Relaxed crystal structures

CaNi3 (R-3m), relaxed in LDA:
{"group": "R-3m", "cell": {"a": 4.845, "c": 23.559}, "sites": [["Ca", "3a", 0, 0, 0], ["Ca", "6c", 0, 0, 0.1403], ["Ni", "3b", 0, 0, 0.5], ["Ni", "6c", 0, 0, 0.3325], ["Ni", "18h", 0.4993, 0.5007, 0.081]]}

Ni3Ir (I4/mmm), relaxed in r2SCAN:
{"group": "I4/mmm", "cell": {"a": 3.579, "c": 7.241}, "sites": [["Ir", "2a", 0, 0, 0], ["Ni", "2b", 0, 0, 0.5], ["Ni", "4d", 0, 0.5, 0.25]]}
